Relaxed structures: Pa-3 PdAs2(110) on Fm-3m Cu(110)

2 cells of PdAs2(110) on 11 of Cu(110), with [1-10] along [3-3-2]; the film is strained by −1.5% and −1.5% in the plane and +1.4% along its normal. The learned potential PET-MAD placed the film on the substrate, for up to three pairs of terminations. DFT then relaxed up to 6 Å on each side of the interface, with the rest of the substrate held and the rest of the film rigid, and the same atoms of each slab alone.

The interface (48 As, 110 Cu and 24 Pd atoms), relaxed in r2SCAN+rVV10:
182
Lattice="-7.5718 -3.5694 0 5.0479 -10.7081 0 0 0 38.4" pbc="T T F"
Cu -1.258 -12.495 6.767
Cu -3.782 -8.925 6.767
Cu -1.258 -8.925 6.767
Cu 1.266 -8.925 6.767
Cu 3.789 -8.925 6.767
Cu -6.306 -5.356 6.767
Cu -3.782 -5.356 6.767
Cu -1.258 -5.356 6.767
Cu 1.266 -5.356 6.767
Cu -3.782 -1.787 6.767
Cu -1.258 -1.787 6.767
Cu -2.52 -10.71 7.902
Cu 0.004 -10.71 7.902
Cu 2.528 -10.71 7.902
Cu -5.044 -7.141 7.902
Cu -2.52 -7.141 7.902
Cu 0.004 -7.141 7.902
Cu 2.528 -7.141 7.902
Cu -7.568 -3.571 7.902
Cu -5.044 -3.571 7.902
Cu -2.52 -3.571 7.902
Cu 0.004 -3.571 7.902
Cu -1.257 -12.493 9.199
Cu -3.781 -8.923 9.199
Cu -1.257 -8.923 9.199
Cu 1.267 -8.923 9.199
Cu 3.791 -8.923 9.199
Cu -6.305 -5.354 9.199
Cu -3.781 -5.354 9.199
Cu -1.257 -5.354 9.199
Cu 1.267 -5.354 9.199
Cu -3.781 -1.784 9.199
Cu -1.257 -1.784 9.199
Cu -2.523 -10.708 10.434
Cu 0.001 -10.708 10.434
Cu 2.525 -10.708 10.434
Cu -5.046 -7.139 10.434
Cu -2.523 -7.139 10.434
Cu 0.001 -7.139 10.434
Cu 2.525 -7.139 10.434
Cu -7.57 -3.57 10.434
Cu -5.046 -3.57 10.434
Cu -2.523 -3.57 10.434
Cu 0.001 -3.57 10.434
Cu -1.262 -12.493 11.673
Cu -3.786 -8.924 11.673
Cu -1.262 -8.924 11.673
Cu 1.262 -8.924 11.673
Cu 3.786 -8.924 11.673
Cu -6.31 -5.354 11.673
Cu -3.786 -5.354 11.673
Cu -1.262 -5.354 11.673
Cu 1.262 -5.354 11.673
Cu -3.786 -1.785 11.673
Cu -1.262 -1.785 11.673
Cu -2.528 -10.716 12.939
Cu 0.001 -10.714 12.91
Cu 5.035 -10.709 12.941
Cu -5.046 -7.139 12.916
Cu -2.531 -7.138 12.932
Cu -0.007 -7.132 12.924
Cu 2.522 -7.137 12.944
Cu -5.05 -3.562 12.923
Cu -2.524 -3.562 12.946
Cu -0.008 -3.568 12.936
Cu 2.525 -10.713 12.95
Cu -1.274 -12.508 14.177
Cu -3.788 -8.924 14.193
Cu -1.271 -8.922 14.162
Cu 1.257 -8.924 14.179
Cu 3.762 -8.923 14.22
Cu -6.327 -5.348 14.158
Cu -3.792 -5.332 14.176
Cu -1.285 -5.344 14.186
Cu 1.263 -5.346 14.181
Cu -3.778 -1.792 14.191
Cu -1.262 -1.789 14.235
Cu -0.008 -10.72 15.36
Cu -5.044 -7.113 15.408
Cu -2.535 -7.127 15.431
Cu -0.01 -7.114 15.406
Cu -5.06 -3.568 15.423
Cu -2.526 -10.719 15.457
Cu 2.512 -10.732 15.514
Cu 5.001 -10.687 15.472
Cu 2.519 -7.134 15.467
Cu -2.532 -3.554 15.489
Cu -0.029 -3.598 15.461
Cu -1.264 -8.891 16.626
Cu -6.381 -5.365 16.59
Cu -1.312 -12.5 16.702
Cu -3.775 -8.919 16.693
Cu 1.261 -8.949 16.664
Cu -1.27 -5.363 16.744
Cu -3.748 -5.343 16.683
Cu 1.303 -5.297 16.694
Cu 3.75 -8.915 16.793
Cu -3.842 -1.814 16.751
Cu -1.315 -1.793 16.808
Cu -0.09 -10.669 17.709
Cu 0.142 -7.114 17.836
Cu -2.459 -7.17 17.937
Cu -4.978 -7.045 17.864
Cu -5.159 -3.627 17.867
Cu -2.505 -10.706 18.039
Cu 4.903 -10.607 18.004
Cu -0.073 -3.667 17.98
Cu -2.567 -3.602 18.018
Cu 2.375 -10.718 18.096
As 2.556 -7.284 18.186
As -6.56 -5.306 18.972
Cu -3.918 -8.811 19.162
Pd 3.785 -9.02 19.754
As -2.898 -1.736 19.812
As -1.705 -9.409 19.953
As -0.67 -7.212 19.967
Pd -2.432 -5.52 19.954
As -4.18 -3.799 19.98
Pd 0.216 -10.945 20.088
Pd 1.466 -3.812 20.152
As -0.147 -0.315 20.747
As 1.721 -9.303 21.034
As 2.319 -5.849 20.99
As -0.804 -3.987 21.027
As -3.017 -11.626 22.029
Pd -1.712 -1.898 22.027
As -0.638 -11.979 22.119
Pd -3.053 -9.136 22.109
Pd 0.705 -7.322 22.116
As -3.116 -6.63 22.069
Pd -5.555 -3.706 22.105
As -5.461 -6.201 22.19
As 2.303 -10.582 23.03
As -0.249 -5.219 23.073
As -3.335 -3.426 23.229
As -0.873 -8.836 23.259
Pd 0.108 -10.872 24.243
Pd 3.886 -9.086 24.229
As -4.346 -8.944 24.238
As 2.024 -7.451 24.246
Pd -2.412 -5.503 24.224
As -6.86 -3.584 24.232
As -0.49 -2.08 24.234
Pd 1.36 -3.732 24.276
As -1.459 -7.571 25.232
As -3.983 -2.217 25.232
As -2.091 -11.142 25.391
As -4.615 -5.788 25.391
As 3.215 -10.144 26.432
As 0.848 -9.764 26.363
Pd -3.088 -9.09 26.405
Pd 0.756 -7.29 26.378
As 0.691 -4.79 26.432
As -1.676 -4.41 26.363
Pd -5.612 -3.736 26.405
Pd -1.768 -1.936 26.378
As -1.559 -12.396 27.394
As -4.082 -7.042 27.394
As 2.885 -6.999 27.697
As 0.361 -1.645 27.697
Pd 0.094 -10.867 28.426
As -0.605 -7.156 28.428
Pd -2.43 -5.513 28.426
As -3.129 -1.802 28.428
As -1.743 -9.262 28.521
As -4.267 -3.907 28.521
Pd 3.887 -9.089 28.677
Pd 1.363 -3.735 28.677
As 1.622 -9.361 29.844
As 2.239 -5.823 29.776
As -0.902 -4.007 29.844
As -0.285 -0.469 29.776
As -0.519 -12.034 30.569
Pd -2.991 -9.149 30.565
Pd 0.439 -7.314 30.591
As -3.043 -6.68 30.569
Pd -5.515 -3.795 30.565
Pd -2.085 -1.96 30.591
As -2.919 -11.534 30.854
As -5.443 -6.18 30.854
As 1.46 -11.009 31.673
As -1.064 -5.655 31.673

The strained slab of Pa-3 PdAs2(110) alone (48 As and 24 Pd atoms), relaxed in r2SCAN+rVV10:
72
Lattice="-7.5718 -3.5694 0 5.0479 -10.7081 0 0 0 25.92" pbc="T T F"
As -3.935 -10.147 6.586
As -6.459 -4.793 6.586
As -0.679 -7.105 7.457
As -3.203 -1.751 7.457
Pd 0.05 -10.88 7.744
As -1.85 -9.292 7.68
Pd 4.025 -8.845 7.705
Pd -2.474 -5.526 7.744
As -4.374 -3.938 7.68
Pd 1.501 -3.491 7.705
As 1.732 -9.267 8.536
As 2.355 -5.702 8.482
As -0.792 -3.913 8.536
As -0.169 -0.348 8.482
Pd 0.689 -7.28 9.621
Pd -1.835 -1.926 9.621
As -0.603 -11.993 9.75
As -2.945 -11.532 9.849
Pd -3.067 -9.081 9.834
As -3.127 -6.639 9.75
As -5.469 -6.178 9.849
Pd -5.591 -3.727 9.834
As 2.263 -10.533 10.592
As -0.261 -5.179 10.592
As -0.848 -8.778 10.887
As -3.372 -3.424 10.887
As 1.979 -7.447 11.846
As -0.545 -2.093 11.846
Pd 0.119 -10.832 11.867
Pd 3.862 -9.094 11.896
As -4.376 -8.956 11.925
Pd -2.405 -5.478 11.867
Pd 1.338 -3.739 11.896
As -6.9 -3.602 11.925
As -1.468 -7.557 12.877
As -3.992 -2.203 12.877
As -2.101 -11.127 13.036
As -4.625 -5.773 13.036
As 0.838 -9.75 14.007
Pd -3.098 -9.076 14.049
Pd 0.746 -7.275 14.022
As -1.686 -4.396 14.007
Pd -5.622 -3.722 14.049
Pd -1.778 -1.921 14.022
As 3.205 -10.13 14.077
As 0.681 -4.776 14.077
As -1.568 -12.381 15.038
As -4.092 -7.027 15.038
As 2.876 -6.985 15.341
As 0.352 -1.631 15.341
Pd 0.084 -10.853 16.07
As -0.615 -7.141 16.072
Pd -2.44 -5.499 16.07
As -3.138 -1.787 16.072
As -1.753 -9.247 16.166
As -4.277 -3.893 16.166
Pd 3.877 -9.075 16.321
Pd 1.354 -3.721 16.321
As 2.23 -5.808 17.42
As -0.294 -0.454 17.42
As 1.612 -9.346 17.488
As -0.912 -3.992 17.488
As -0.529 -12.02 18.213
Pd -3.001 -9.134 18.209
Pd 0.43 -7.3 18.235
As -3.053 -6.666 18.213
Pd -5.525 -3.78 18.209
Pd -2.094 -1.945 18.235
As -2.929 -11.52 18.498
As -5.453 -6.166 18.498
As 1.45 -10.994 19.318
As -1.074 -5.64 19.318
